Relaxed crystal structures

KBaCu4As4 (Cmmm), relaxed in r2SCAN+rVV10:
{"group": "Cmmm", "cell": {"a": 6.107, "b": 10.246, "c": 6.123}, "sites": [["K", "2a", 0, 0, 0], ["Ba", "2c", 0.5, 0, 0.5], ["Cu", "8m", 0.25, 0.25, 0.2423], ["As", "4i", 0, 0.3726, 0], ["As", "4j", 0, 0.1301, 0.5]]}

BaCu2Ga (P63/mmc), relaxed in r2SCAN+rVV10:
{"group": "P6_3/mmc", "cell": {"a": 4.25, "c": 11.29}, "sites": [["Ba", "2c", "1/3", "2/3", 0.25], ["Cu", "4f", "1/3", "2/3", 0.529], ["Ga", "2a", 0, 0, 0]]}

BaCu2Si (P63/mmc), relaxed in r2SCAN+rVV10:
{"group": "P6_3/mmc", "cell": {"a": 4.15, "c": 11.216}, "sites": [["Ba", "2c", "1/3", "2/3", 0.25], ["Cu", "4f", "1/3", "2/3", 0.5284], ["Si", "2a", 0, 0, 0]]}

BaCuAu (P63/mmc), relaxed in r2SCAN:
{"group": "P6_3/mmc", "cell": {"a": 4.546, "c": 8.881}, "sites": [["Ba", "2a", 0, 0, 0], ["Cu", "2c", "1/3", "2/3", 0.25], ["Au", "2d", "1/3", "2/3", 0.75]]}

KBaCu2As2 (P-3m1), relaxed in r2SCAN:
{"group": "P-3m1", "cell": {"a": 4.175, "c": 9.913}, "sites": [["Ba", "1a", 0, 0, 0], ["K", "1b", 0, 0, 0.5], ["Cu", "2d", "1/3", "2/3", 0.2473], ["As", "2d", "1/3", "2/3", 0.7579]]}

K2BaCu3As3 (R-3c), relaxed in r2SCAN+rVV10:
{"group": "R-3c", "cell": {"a": 7.095, "c": 29.963}, "sites": [["Ba", "6b", 0, 0, 0], ["K", "12c", 0, 0, 0.1668], ["Cu", "18e", 0.3322, 0, 0.25], ["As", "18e", 0.6663, 0, 0.25]]}

K2BaCu3Sb3 (R-3c), relaxed in r2SCAN+rVV10:
{"group": "R-3c", "cell": {"a": 7.59, "c": 30.956}, "sites": [["Ba", "6b", 0, 0, 0], ["K", "12c", 0, 0, 0.1668], ["Cu", "18e", 0.334, 0, 0.25], ["Sb", "18e", 0.6675, 0, 0.25]]}

Li2BaCu2Si2 (R-3m), relaxed in r2SCAN:
{"group": "R-3m", "cell": {"a": 4.102, "c": 27.24}, "sites": [["Ba", "3a", 0, 0, 0], ["Li", "6c", 0, 0, 0.1409], ["Cu", "6c", 0, 0, 0.4305], ["Si", "6c", 0, 0, 0.2422]]}

Li3BaCu2Si2 (R-3m), relaxed in r2SCAN+rVV10:
{"group": "R-3m", "cell": {"a": 4.164, "c": 29.846}, "sites": [["Ba", "3a", 0, 0, 0], ["Li", "3b", 0, 0, 0.5], ["Li", "6c", 0, 0, 0.1179], ["Cu", "6c", 0, 0, 0.2442], ["Si", "6c", 0, 0, 0.4156]]}

Li3BaCu2Si2 (R-3m), relaxed in r2SCAN:
{"group": "R-3m", "cell": {"a": 4.181, "c": 30.057}, "sites": [["Ba", "3a", 0, 0, 0], ["Li", "3b", 0, 0, 0.5], ["Li", "6c", 0, 0, 0.1167], ["Cu", "6c", 0, 0, 0.2446], ["Si", "6c", 0, 0, 0.4156]]}

BaSrCu2Si2 (P-3m1), relaxed in r2SCAN:
{"group": "P-3m1", "cell": {"a": 4.137, "c": 9.644}, "sites": [["Ba", "1a", 0, 0, 0], ["Sr", "1b", 0, 0, 0.5], ["Cu", "2d", "1/3", "2/3", 0.2619], ["Si", "2d", "1/3", "2/3", 0.7406]]}

BaCu2As2 (I4/mmm), relaxed in r2SCAN+rVV10:
{"group": "I4/mmm", "cell": {"a": 4.178, "c": 11.709}, "sites": [["Ba", "2a", 0, 0, 0], ["Cu", "4d", 0, 0.5, 0.25], ["As", "4e", 0, 0, 0.3579]]}
